Relaxed point defects in ZnN6 (P21/c)

Each is one defect in a periodic cell, named by the atoms that it adds and removes. Nearby atoms may have rearranged, and its site needn't be the most stable one. Unless it was free, the lattice is the bulk crystal's, which may come from another functional.

One interstitial H atom (HN96Zn16, charge +1), loosely relaxed in r2SCAN+rVV10:
113
Lattice="-6.1083 0 6.7497 -7.6254 0 -6.8129 0 -16.0526 0" pbc="T T T"
Zn -7.751 -14.746 -6.127
N -7.329 -3.882 -5.882
N -7.553 -0.625 -5.643
N -7.229 -4.83 -5.248
N -5.907 -12.819 -5.149
N -5.624 -8.72 -4.66
N -5.802 -11.793 -4.639
N -9.028 -8.634 -4.615
N -7.171 -5.849 -4.575
N -7.136 -1.102 -4.608
N -9.204 -11.824 -4.399
Zn -5.488 -6.772 -4.178
Zn -8.92 -6.657 -4.138
N -10.166 -1.553 -3.651
N -6.745 -1.558 -3.629
Zn -5.558 -10.228 -3.38
N -7.7 -14.375 -3.157
N -4.349 -14.379 -3.13
Zn -9.003 -9.389 -2.742
N -8.665 -4.142 -2.576
N -5.287 -4.162 -2.444
N -10.817 -14.953 -2.253
N -3.919 -10.341 -2.308
N -10.745 -10.238 -2.321
N -7.248 -10.248 -2.313
N -8.837 -7.416 -2.256
N -7.347 -14.884 -2.186
N -3.94 -14.882 -2.178
N -5.65 -7.368 -2.164
N -12.044 -3.294 -1.857
N -8.585 -3.232 -1.885
H -6.216 -8.196 -1.849
N -5.181 -3.209 -1.813
N -10.683 -11.237 -1.62
N -3.801 -11.274 -1.519
N -7.203 -11.116 -1.442
N -10.402 -15.474 -1.239
N -6.966 -15.414 -1.166
N -3.499 -15.399 -1.175
N -1.599 -6.972 -1.187
N -11.857 -6.944 -1.182
N -8.482 -6.882 -1.228
N -5.082 -6.847 -1.189
N -11.968 -2.277 -1.191
N -8.531 -2.254 -1.155
N -5.104 -2.19 -1.146
N -1.678 -2.235 -1.139
N -10.596 -12.168 -0.955
N -3.653 -12.12 -0.763
Zn -10.264 -1.398 -0.752
Zn -6.834 -1.341 -0.713
Zn -3.386 -1.333 -0.712
N -7.129 -11.908 -0.62
N -4.521 -6.287 -0.378
N -8.131 -6.375 -0.256
N -11.426 -6.504 -0.211
N -1.2 -6.499 -0.218
N -12.668 -9.44 0.037
N -9.137 -9.521 0.138
N -2.313 -9.547 0.218
N -5.771 -9.267 0.174
Zn -10.332 -14.75 0.624
Zn -6.928 -14.697 0.739
Zn -3.507 -14.672 0.733
N -6.6 -3.805 0.944
N -12.095 -13.874 1.044
N -12.214 -9.071 1.021
N -10.048 -3.87 1.022
N -3.145 -3.797 0.951
N -8.669 -13.826 1.096
N -5.225 -13.79 1.12
N -8.741 -9.088 1.128
N -10.258 -0.634 1.133
N -1.778 -13.817 1.154
N -1.878 -9.106 1.186
N -5.323 -8.918 1.175
N -6.822 -0.607 1.177
N -3.37 -0.585 1.173
N -9.962 -4.825 1.648
N -6.503 -4.763 1.564
N -3.055 -4.748 1.583
N -8.627 -12.794 1.745
N -5.157 -12.739 1.738
N -1.686 -12.787 1.801
N -8.326 -8.632 2.17
N -4.838 -8.528 2.212
N -6.426 -5.802 2.207
N -2.995 -5.776 2.243
N -9.824 -1.102 2.165
N -6.384 -1.107 2.191
N -2.94 -1.08 2.193
N -5.063 -11.749 2.309
N -9.884 -5.853 2.309
N -8.554 -11.824 2.351
Zn -8.132 -6.665 2.684
Zn -4.712 -6.549 2.82
N -9.424 -1.552 3.143
N -5.978 -1.587 3.153
N -7.012 -14.471 3.583
N -3.579 -14.458 3.598
Zn -8.3 -9.424 4.037
Zn -4.849 -9.382 4.035
N -7.964 -4.206 4.312
N -4.525 -4.248 4.328
N -6.613 -14.957 4.546
N -6.574 -10.278 4.452
N -8.143 -7.461 4.542
N -4.694 -7.411 4.614
N -7.864 -3.253 4.943
N -6.482 -11.27 5.157
N -6.183 -15.464 5.56
N -6.362 -12.194 5.827
Zn -6.061 -1.392 6.039

One interstitial H atom (HN96Zn16, charge -1), loosely relaxed in r2SCAN+rVV10:
113
Lattice="-6.1083 0 6.7497 -7.6254 0 -6.8129 0 -16.0526 0" pbc="T T T"
Zn -7.671 -14.702 -6.05
N -7.289 -3.819 -5.91
N -7.512 -0.624 -5.622
N -7.174 -4.761 -5.265
N -5.973 -12.747 -5.026
N -9.329 -12.875 -4.888
N -9.065 -8.759 -4.702
N -5.607 -8.609 -4.659
Zn -8.865 -6.77 -4.579
N -7.119 -5.77 -4.583
N -7.065 -1.118 -4.61
N -5.95 -11.757 -4.449
N -9.236 -11.987 -4.17
Zn -5.451 -6.662 -4.086
N -10.096 -1.553 -3.631
N -6.65 -1.587 -3.646
N -7.783 -14.583 -3.182
N -4.473 -14.569 -3.121
Zn -5.544 -9.454 -2.811
Zn -9.048 -9.282 -2.739
N -8.596 -3.991 -2.623
N -3.87 -10.445 -2.464
N -8.836 -7.303 -2.505
N -10.773 -10.164 -2.329
N -7.326 -10.176 -2.297
N -5.396 -7.498 -2.258
N -5.258 -4.217 -2.322
N -10.824 -14.995 -2.206
N -7.363 -14.971 -2.183
N -3.984 -15.012 -2.181
N -11.987 -3.192 -1.921
N -8.512 -3.115 -1.891
N -3.858 -11.409 -1.712
N -10.714 -11.204 -1.688
N -7.279 -11.24 -1.698
N -5.174 -3.245 -1.72
N -8.404 -6.745 -1.519
N -11.873 -6.865 -1.313
N -10.414 -15.459 -1.167
N -3.457 -15.476 -1.189
N -5.016 -7.02 -1.214
N -11.904 -2.223 -1.183
N -6.913 -15.372 -1.132
N -10.64 -12.18 -1.091
N -7.201 -12.235 -1.133
N -1.589 -6.964 -1.052
N -8.459 -2.164 -1.122
N -5.098 -2.206 -1.082
N -1.606 -2.227 -1.122
N -3.799 -12.303 -0.997
Zn -10.199 -1.36 -0.674
Zn -3.346 -1.387 -0.694
N -8.002 -6.214 -0.579
Zn -6.778 -1.273 -0.6
N -11.432 -6.382 -0.367
N -4.661 -6.558 -0.223
N -9.186 -9.119 -0.029
N -1.124 -6.62 -0.038
N -12.593 -9.485 0.081
N -5.662 -9.711 0.198
N -2.384 -9.908 0.274
Zn -3.459 -14.72 0.677
Zn -10.337 -14.65 0.712
Zn -7.01 -14.481 0.739
N -9.94 -3.868 0.931
N -3.187 -3.839 0.855
N -8.755 -8.858 1.003
N -12.093 -13.797 1.107
N -8.724 -13.713 1.147
N -12.168 -9.055 1.059
N -6.614 -3.764 1.123
N -5.143 -13.827 1.162
N -1.768 -13.83 1.167
N -1.929 -9.347 1.167
N -5.294 -9.194 1.158
N -10.243 -0.618 1.198
N -3.321 -0.628 1.183
N -6.784 -0.466 1.243
N -3.093 -4.789 1.494
N -9.861 -4.821 1.564
N -8.998 -12.614 1.741
N -6.537 -4.778 1.653
H -7.096 -12.168 1.822
N -4.984 -12.836 1.85
N -8.035 -11.812 2.089
N -8.314 -8.613 2.112
N -4.9 -8.66 2.172
N -6.465 -5.859 2.216
N -9.813 -5.843 2.23
N -3.001 -5.795 2.176
N -9.796 -1.115 2.207
N -2.881 -1.103 2.207
N -6.339 -0.938 2.263
N -4.874 -11.899 2.508
Zn -4.708 -6.684 2.602
Zn -8.139 -6.722 2.846
N -9.382 -1.586 3.173
N -5.916 -1.383 3.237
Zn -8.237 -10.265 3.269
N -3.586 -14.553 3.618
N -7.029 -14.323 3.687
Zn -4.899 -9.337 4.099
N -4.475 -4.095 4.194
N -7.863 -4.205 4.337
N -6.602 -10.288 4.452
N -4.725 -7.368 4.505
N -6.621 -14.855 4.621
N -8.174 -7.357 4.685
N -7.775 -3.248 4.963
N -6.49 -11.232 5.223
N -6.188 -15.402 5.613
N -6.373 -12.094 5.971
Zn -6.001 -1.323 6.033

One interstitial H atom (HN96Zn16, atomic moments summing to 0.7 μB), loosely relaxed in r2SCAN+rVV10:
113
Lattice="-6.1083 0 6.7497 -7.6254 0 -6.8129 0 -16.0526 0" pbc="T T T"
Zn -7.671 -14.658 -6.134
N -7.315 -3.804 -5.883
N -7.524 -0.571 -5.63
N -7.205 -4.774 -5.28
N -5.887 -12.768 -5.019
N -9.335 -12.859 -4.919
N -9.05 -8.764 -4.681
N -5.605 -8.636 -4.634
N -7.142 -5.807 -4.635
N -7.088 -1.052 -4.605
Zn -8.886 -6.776 -4.522
N -5.778 -11.802 -4.411
N -9.238 -11.971 -4.204
Zn -5.452 -6.665 -4.109
N -10.141 -1.494 -3.61
N -6.682 -1.505 -3.63
N -4.386 -14.565 -3.179
N -7.74 -14.473 -3.154
Zn -5.579 -9.422 -2.758
Zn -9.041 -9.31 -2.732
N -8.64 -4.001 -2.719
N -8.849 -7.332 -2.479
N -3.895 -10.397 -2.384
N -5.285 -4.184 -2.424
N -10.767 -10.213 -2.325
N -7.328 -10.245 -2.295
N -5.437 -7.47 -2.262
N -3.954 -15.022 -2.216
N -10.794 -14.925 -2.194
N -7.38 -14.922 -2.158
N -8.558 -3.148 -1.961
N -11.992 -3.2 -1.887
N -5.192 -3.237 -1.785
N -3.877 -11.384 -1.664
N -10.674 -11.2 -1.615
N -7.284 -11.232 -1.583
N -8.426 -6.764 -1.495
N -11.854 -6.875 -1.28
N -3.488 -15.496 -1.203
N -10.346 -15.414 -1.179
N -5.026 -6.979 -1.233
N -11.928 -2.203 -1.183
N -8.504 -2.222 -1.162
N -6.994 -15.401 -1.113
N -1.593 -7.116 -1.136
N -5.114 -2.22 -1.111
N -1.633 -2.243 -1.121
N -3.826 -12.304 -0.982
N -7.218 -12.157 -0.905
N -10.556 -12.126 -0.947
Zn -10.213 -1.352 -0.718
Zn -3.37 -1.421 -0.668
N -8.032 -6.221 -0.559
Zn -6.823 -1.342 -0.649
N -4.644 -6.507 -0.258
N -11.413 -6.397 -0.333
N -1.186 -6.728 -0.119
N -9.158 -9.222 -0.041
N -12.566 -9.534 0.105
N -5.687 -9.653 0.23
N -2.302 -9.926 0.271
Zn -10.347 -14.683 0.698
Zn -3.474 -14.704 0.652
Zn -6.961 -14.65 0.764
N -3.182 -3.808 0.905
N -8.736 -8.906 0.981
N -9.973 -3.841 0.959
N -6.622 -3.789 1.046
N -12.067 -13.8 1.085
N -1.777 -13.82 1.14
N -12.154 -9.095 1.085
N -5.191 -13.85 1.155
N -8.692 -13.674 1.194
N -1.881 -9.358 1.176
N -5.287 -9.152 1.187
N -10.165 -0.587 1.16
N -6.845 -0.566 1.225
N -3.368 -0.61 1.186
N -3.08 -4.773 1.517
N -9.878 -4.799 1.58
N -6.527 -4.779 1.616
H -7.1 -11.706 1.742
N -5.068 -12.831 1.809
N -8.787 -12.617 1.802
N -8.297 -8.591 2.068
N -8.057 -11.65 2.155
N -4.864 -8.638 2.198
N -9.817 -5.828 2.237
N -6.445 -5.836 2.221
N -2.99 -5.795 2.174
N -9.774 -1.11 2.182
N -6.387 -1.055 2.237
N -2.926 -1.066 2.218
N -4.963 -11.869 2.429
Zn -4.696 -6.659 2.639
Zn -8.131 -6.69 2.809
N -9.407 -1.615 3.147
N -5.959 -1.526 3.193
Zn -8.271 -10.002 3.463
N -3.586 -14.469 3.65
N -7.027 -14.426 3.589
Zn -4.873 -9.326 4.128
N -4.458 -4.127 4.259
N -6.564 -10.306 4.445
N -7.88 -4.264 4.403
N -6.62 -14.92 4.547
N -4.704 -7.37 4.532
N -8.115 -7.548 4.577
N -7.799 -3.288 4.998
N -6.456 -11.282 5.173
N -6.187 -15.428 5.556
N -6.333 -12.18 5.874
Zn -6.034 -1.358 6.075

Ga in place of one Zn atom (GaN96Zn15, charge +1), loosely relaxed in r2SCAN+rVV10:
112
Lattice="-6.1083 0 6.7497 -7.6254 0 -6.8129 0 -16.0526 0" pbc="T T T"
N -7.36 -3.896 -5.985
Ga -7.697 -14.841 -5.889
N -7.525 -0.696 -5.606
N -7.249 -4.799 -5.286
N -5.979 -12.825 -5.085
N -9.042 -8.629 -4.562
N -5.581 -8.593 -4.576
N -7.093 -1.259 -4.609
N -5.862 -11.835 -4.532
N -7.166 -5.769 -4.549
N -9.291 -11.913 -4.379
Zn -8.881 -6.653 -4.094
Zn -5.452 -6.625 -4.059
N -6.695 -1.83 -3.705
N -10.101 -1.611 -3.717
N -7.751 -14.763 -3.428
N -4.371 -14.388 -3.179
Zn -9.03 -9.365 -2.665
Zn -5.589 -9.369 -2.697
N -7.363 -15.134 -2.401
N -5.22 -4.267 -2.368
N -8.705 -4.229 -2.437
N -10.824 -15.007 -2.316
N -10.754 -10.275 -2.285
N -7.307 -10.307 -2.334
N -3.88 -10.27 -2.267
N -3.976 -14.884 -2.219
N -8.852 -7.409 -2.211
N -5.467 -7.419 -2.193
N -7.231 -11.374 -1.753
N -8.598 -3.274 -1.815
N -5.142 -3.285 -1.784
N -10.704 -11.301 -1.63
N -3.782 -11.253 -1.549
N -10.371 -15.472 -1.294
N -6.974 -15.52 -1.336
N -11.854 -6.851 -1.295
N -3.551 -15.407 -1.211
N -7.134 -12.387 -1.219
N -5.005 -6.964 -1.167
N -8.426 -6.913 -1.191
N -1.567 -6.92 -1.233
N -11.948 -2.217 -1.228
N -8.518 -2.239 -1.164
N -5.088 -2.227 -1.172
N -1.656 -2.205 -1.199
N -10.629 -12.27 -1.017
N -3.653 -12.171 -0.873
Zn -3.376 -1.341 -0.774
Zn -10.239 -1.394 -0.711
Zn -6.807 -1.48 -0.584
N -1.151 -6.463 -0.263
N -11.451 -6.345 -0.345
N -4.574 -6.526 -0.197
N -8.024 -6.431 -0.228
N -12.544 -9.454 0.146
N -5.714 -9.656 0.223
N -9.081 -9.627 0.157
N -2.274 -9.538 0.246
Zn -10.344 -14.649 0.534
Zn -6.934 -14.58 0.454
Zn -3.539 -14.711 0.684
N -3.139 -3.878 0.842
N -8.651 -13.801 1.043
N -10.024 -3.737 1.007
N -6.574 -3.723 1.022
N -12.143 -13.893 1.052
N -5.238 -13.805 1.085
N -8.694 -9.145 1.128
N -12.131 -9.035 1.135
N -10.277 -0.551 1.124
N -3.31 -0.616 1.122
N -6.803 -0.481 1.133
N -1.739 -13.913 1.158
N -5.307 -9.171 1.184
N -1.86 -9.097 1.224
N -3.031 -4.8 1.515
N -9.925 -4.721 1.589
N -6.475 -4.716 1.591
N -8.588 -12.798 1.744
N -1.696 -12.877 1.824
N -5.168 -12.815 1.803
N -8.278 -8.645 2.15
N -2.884 -1.126 2.137
N -4.872 -8.663 2.195
N -9.846 -5.768 2.209
N -6.403 -5.768 2.199
N -2.96 -5.789 2.228
N -9.812 -0.991 2.155
N -6.353 -0.867 2.192
N -8.509 -11.872 2.411
N -5.064 -11.902 2.486
Zn -8.125 -6.667 2.605
Zn -4.689 -6.682 2.603
N -9.383 -1.412 3.134
N -5.931 -1.227 3.198
N -3.624 -14.567 3.523
N -7.018 -14.283 3.848
Zn -8.271 -9.374 4.042
Zn -4.842 -9.35 4.112
N -4.522 -4.068 4.12
N -7.954 -4.131 4.185
N -6.562 -10.247 4.536
N -8.123 -7.404 4.498
N -4.66 -7.379 4.514
N -6.649 -14.797 4.8
N -7.841 -3.204 4.847
N -4.408 -3.179 4.831
N -6.485 -11.19 5.306
N -6.243 -15.398 5.785
N -6.381 -12.069 6.036
Zn -6.049 -1.389 5.992

Ga in place of one Zn atom (GaN96Zn15, charge -1), loosely relaxed in r2SCAN+rVV10:
112
Lattice="-6.1083 0 6.7497 -7.6254 0 -6.8129 0 -16.0526 0" pbc="T T T"
Ga -7.622 -14.51 -5.92
N -7.343 -3.85 -5.693
N -7.437 -0.441 -5.531
N -7.266 -4.855 -5.144
N -5.74 -12.612 -4.998
N -9.11 -8.659 -4.769
N -5.696 -8.693 -4.728
N -7.206 -5.927 -4.561
N -8.579 -11.785 -4.493
N -6.48 -11.767 -4.514
N -7.022 -0.988 -4.525
Zn -8.934 -6.757 -4.019
Zn -5.485 -6.781 -3.994
N -10.009 -1.614 -3.612
N -6.635 -1.527 -3.59
Zn -5.773 -10.187 -3.394
Zn -9.039 -10.138 -3.43
N -7.764 -14.587 -3.155
N -4.336 -14.395 -3.024
N -10.802 -10.374 -2.51
N -4.022 -10.363 -2.462
N -5.143 -4.176 -2.369
N -8.577 -4.225 -2.349
N -10.792 -15.088 -2.185
N -7.335 -15.026 -2.182
N -7.43 -10.292 -2.225
N -8.966 -7.452 -2.192
N -5.489 -7.49 -2.18
N -3.918 -14.875 -2.065
N -11.981 -3.107 -1.888
N -10.799 -11.395 -1.836
N -3.862 -11.273 -1.658
N -8.504 -3.272 -1.717
N -5.062 -3.222 -1.738
N -7.351 -11.31 -1.557
N -11.891 -6.771 -1.49
N -10.282 -15.49 -1.162
N -6.882 -15.487 -1.159
N -10.757 -12.351 -1.203
N -8.512 -7.057 -1.167
N -5.051 -7.056 -1.158
N -3.472 -15.377 -1.057
N -11.909 -2.176 -1.094
N -8.45 -2.248 -1.05
N -5.007 -2.199 -1.07
N -1.561 -2.129 -1.063
N -7.234 -12.243 -0.896
N -3.676 -12.102 -0.887
N -1.171 -6.306 -0.601
Zn -10.171 -1.4 -0.571
Zn -3.304 -1.298 -0.632
N -11.533 -6.236 -0.534
Zn -6.739 -1.408 -0.544
N -12.591 -9.277 -0.129
N -8.071 -6.699 -0.148
N -4.629 -6.673 -0.143
N -2.44 -9.235 -0.043
N -9.373 -9.989 0.216
N -5.746 -9.901 0.222
Zn -6.861 -14.624 0.648
Zn -10.362 -14.619 0.686
Zn -3.365 -14.615 0.843
N -12.203 -8.976 0.909
N -3.077 -3.864 0.852
N -1.97 -8.95 0.965
N -8.897 -9.406 1.084
N -5.356 -9.331 1.138
N -10.094 -3.754 1.055
N -6.58 -3.657 1.088
N -8.601 -13.853 1.173
N -5.156 -13.801 1.178
N -12.018 -13.728 1.156
N -1.693 -13.716 1.276
N -3.246 -0.582 1.258
N -10.188 -0.55 1.252
N -6.726 -0.528 1.264
N -2.984 -4.816 1.487
N -10.028 -4.779 1.571
N -6.5 -4.691 1.585
N -8.528 -12.851 1.869
N -5.139 -12.827 1.916
N -1.773 -12.595 1.888
N -8.394 -8.807 2.013
N -4.935 -8.736 2.111
Zn -8.17 -6.821 2.129
N -9.949 -5.86 2.125
N -6.446 -5.772 2.136
N -2.945 -5.831 2.162
Zn -4.716 -6.764 2.288
N -2.801 -1.115 2.251
N -9.733 -0.98 2.288
N -6.27 -0.935 2.308
N -8.428 -11.926 2.536
N -5.091 -11.923 2.617
N -9.308 -1.385 3.276
N -5.843 -1.318 3.305
N -3.646 -14.699 3.658
N -7.011 -14.371 3.773
Zn -8.423 -9.327 3.974
Zn -4.865 -9.311 4.062
N -8.166 -7.353 4.222
N -4.442 -3.965 4.172
N -7.826 -3.94 4.166
N -4.65 -7.334 4.322
N -6.657 -10.153 4.457
N -6.596 -14.804 4.749
N -7.729 -3.071 4.905
N -6.571 -11.138 5.171
N -7.707 -6.819 5.209
N -6.15 -15.29 5.773
N -6.447 -12.059 5.847
Zn -5.974 -1.247 6.144

Ga in place of one Zn atom (GaN96Zn15, atomic moments summing to 0.7 μB), loosely relaxed in r2SCAN+rVV10:
112
Lattice="-6.1083 0 6.7497 -7.6254 0 -6.8129 0 -16.0526 0" pbc="T T T"
N -7.321 -3.88 -5.97
Ga -7.753 -14.856 -5.659
N -7.438 -0.799 -5.445
N -7.224 -4.779 -5.266
N -5.949 -12.756 -5.109
N -5.896 -11.754 -4.551
N -9.041 -8.585 -4.626
N -5.612 -8.563 -4.594
N -9.265 -11.705 -4.512
N -7.152 -5.748 -4.527
N -7.046 -1.351 -4.435
Zn -8.875 -6.625 -4.078
Zn -5.444 -6.607 -4.006
N -10.112 -1.582 -3.682
N -7.846 -14.367 -3.461
N -6.679 -1.799 -3.429
N -4.373 -14.433 -3.209
Zn -9.039 -9.401 -2.775
Zn -5.604 -9.41 -2.761
N -7.436 -14.843 -2.476
N -8.741 -4.286 -2.393
N -10.839 -14.997 -2.283
N -10.758 -10.261 -2.309
N -7.324 -10.276 -2.312
N -3.895 -10.275 -2.298
N -5.159 -4.365 -2.271
N -4.009 -14.923 -2.234
N -5.456 -7.465 -2.181
N -8.854 -7.448 -2.235
N -8.631 -3.314 -1.792
N -10.687 -11.292 -1.66
N -7.253 -11.311 -1.672
N -5.057 -3.362 -1.722
N -3.82 -11.271 -1.595
N -7.016 -15.371 -1.477
N -10.35 -15.452 -1.271
N -11.851 -6.855 -1.308
N -3.629 -15.435 -1.205
N -8.43 -6.976 -1.203
N -1.562 -6.913 -1.23
N -8.525 -2.28 -1.153
N -11.939 -2.199 -1.23
N -1.599 -2.21 -1.177
N -7.158 -12.281 -1.067
N -4.992 -7.034 -1.149
N -5.006 -2.294 -1.136
N -10.591 -12.258 -1.05
Zn -6.763 -1.326 -1.031
N -3.718 -12.201 -0.932
Zn -10.219 -1.367 -0.725
Zn -3.327 -1.345 -0.742
N -11.449 -6.354 -0.354
N -1.134 -6.451 -0.268
N -4.556 -6.615 -0.171
N -8.031 -6.518 -0.227
N -12.561 -9.409 0.118
N -5.709 -9.695 0.236
N -9.139 -9.641 0.19
N -2.31 -9.481 0.193
Zn -6.962 -14.624 0.411
Zn -10.391 -14.67 0.595
Zn -3.54 -14.664 0.67
N -3.106 -3.855 0.874
N -6.569 -3.811 0.946
N -6.744 -0.527 0.886
N -12.135 -13.824 1.04
N -10.034 -3.775 0.98
N -8.658 -13.843 1.064
N -5.28 -13.821 1.09
N -1.832 -13.75 1.111
N -12.155 -8.995 1.111
N -10.261 -0.582 1.137
N -3.211 -0.568 1.125
N -8.728 -9.163 1.151
N -5.301 -9.198 1.19
N -1.877 -9.04 1.163
N -3.02 -4.788 1.534
N -6.473 -4.779 1.551
N -9.923 -4.745 1.579
N -1.779 -12.692 1.729
N -8.574 -12.839 1.756
N -5.209 -12.84 1.815
N -6.321 -0.951 1.944
N -8.287 -8.661 2.162
N -4.861 -8.678 2.192
N -9.839 -5.784 2.216
N -6.402 -5.814 2.198
N -2.96 -5.787 2.233
N -2.846 -1.088 2.157
N -9.783 -1.039 2.155
N -8.475 -11.904 2.412
N -5.099 -11.932 2.507
Zn -8.122 -6.685 2.612
Zn -4.685 -6.694 2.591
N -5.926 -1.351 2.948
N -9.344 -1.476 3.123
N -3.666 -14.563 3.565
N -7.048 -14.403 3.988
Zn -8.285 -9.378 4.054
Zn -4.85 -9.357 4.104
N -4.524 -4.063 4.138
N -7.882 -4.148 4.224
N -6.57 -10.231 4.523
N -8.132 -7.403 4.511
N -4.656 -7.383 4.502
N -4.41 -3.164 4.839
N -6.673 -14.925 4.94
N -7.779 -3.214 4.88
N -6.481 -11.182 5.286
N -6.272 -15.488 5.946
N -6.359 -12.064 6.006
Zn -6.011 -1.44 6.215

Ga in place of one Zn atom (GaN96Zn15, charge +1), loosely relaxed in HSE06:
112
Lattice="-6.1083 0 6.7497 -7.6254 0 -6.8129 0 -16.0526 0" pbc="T T T"
Ga -7.687 -14.798 -6.03
N -7.353 -3.88 -5.948
N -7.548 -0.611 -5.658
N -7.254 -4.792 -5.276
N -5.999 -12.838 -5.089
N -7.114 -1.153 -4.657
N -9.019 -8.637 -4.582
N -5.558 -8.614 -4.589
N -7.181 -5.768 -4.561
N -5.89 -11.867 -4.523
N -9.265 -11.953 -4.382
Zn -8.898 -6.649 -4.101
Zn -5.469 -6.63 -4.068
N -6.72 -1.709 -3.754
N -10.132 -1.61 -3.739
N -7.735 -14.702 -3.323
N -4.366 -14.385 -3.162
Zn -9.007 -9.36 -2.682
Zn -5.572 -9.37 -2.702
N -8.685 -4.216 -2.452
N -5.237 -4.256 -2.378
N -7.36 -15.094 -2.317
N -10.819 -14.987 -2.286
N -10.729 -10.284 -2.294
N -7.289 -10.306 -2.322
N -3.862 -10.283 -2.268
N -3.963 -14.892 -2.223
N -8.872 -7.408 -2.218
N -5.475 -7.421 -2.2
N -8.591 -3.271 -1.831
N -5.168 -3.283 -1.797
N -7.219 -11.362 -1.732
N -10.687 -11.294 -1.628
N -3.77 -11.257 -1.552
N -10.376 -15.465 -1.273
N -6.964 -15.512 -1.266
N -11.882 -6.852 -1.292
N -3.523 -15.419 -1.232
N -7.13 -12.358 -1.189
N -5.023 -6.955 -1.184
N -8.448 -6.896 -1.212
N -1.583 -6.918 -1.227
N -8.521 -2.251 -1.171
N -11.954 -2.241 -1.217
N -5.114 -2.238 -1.179
N -1.673 -2.232 -1.187
N -10.625 -12.246 -1.007
N -3.648 -12.169 -0.885
Zn -3.399 -1.368 -0.76
Zn -10.242 -1.405 -0.723
Zn -6.822 -1.457 -0.587
N -11.49 -6.333 -0.357
N -1.173 -6.453 -0.272
N -8.053 -6.4 -0.266
N -4.603 -6.509 -0.225
N -9.075 -9.637 0.193
N -12.518 -9.506 0.168
N -5.683 -9.694 0.25
N -2.253 -9.567 0.257
Zn -6.931 -14.609 0.535
Zn -10.331 -14.67 0.574
Zn -3.532 -14.709 0.662
N -3.138 -3.883 0.856
N -12.151 -13.895 1.04
N -10.027 -3.755 0.985
N -6.571 -3.719 1.04
N -1.716 -13.923 1.14
N -8.649 -13.781 1.067
N -5.22 -13.792 1.094
N -12.108 -9.071 1.138
N -8.683 -9.145 1.145
N -10.259 -0.571 1.128
N -3.355 -0.613 1.128
N -5.291 -9.185 1.192
N -1.84 -9.115 1.219
N -6.81 -0.511 1.181
N -3.045 -4.802 1.517
N -9.934 -4.726 1.57
N -6.485 -4.705 1.602
N -1.67 -12.899 1.814
N -8.587 -12.778 1.753
N -5.141 -12.814 1.813
N -2.918 -1.124 2.129
N -9.797 -1.029 2.144
N -4.869 -8.657 2.19
N -8.262 -8.637 2.152
N -9.865 -5.763 2.195
N -6.424 -5.753 2.205
N -2.983 -5.786 2.224
N -6.357 -0.907 2.224
N -8.501 -11.85 2.399
N -5.036 -11.91 2.491
Zn -4.713 -6.669 2.626
Zn -8.147 -6.648 2.63
N -9.37 -1.463 3.106
N -5.931 -1.271 3.217
N -3.612 -14.538 3.566
N -7.008 -14.27 3.776
Zn -8.25 -9.374 4.044
Zn -4.819 -9.356 4.095
N -4.502 -4.081 4.142
N -7.962 -4.144 4.208
N -6.537 -10.277 4.536
N -8.134 -7.41 4.514
N -4.682 -7.39 4.529
N -6.639 -14.788 4.713
N -4.401 -3.197 4.845
N -7.856 -3.223 4.863
N -6.47 -11.209 5.304
N -6.232 -15.385 5.692
N -6.379 -12.082 6.028
Zn -6.062 -1.405 5.976
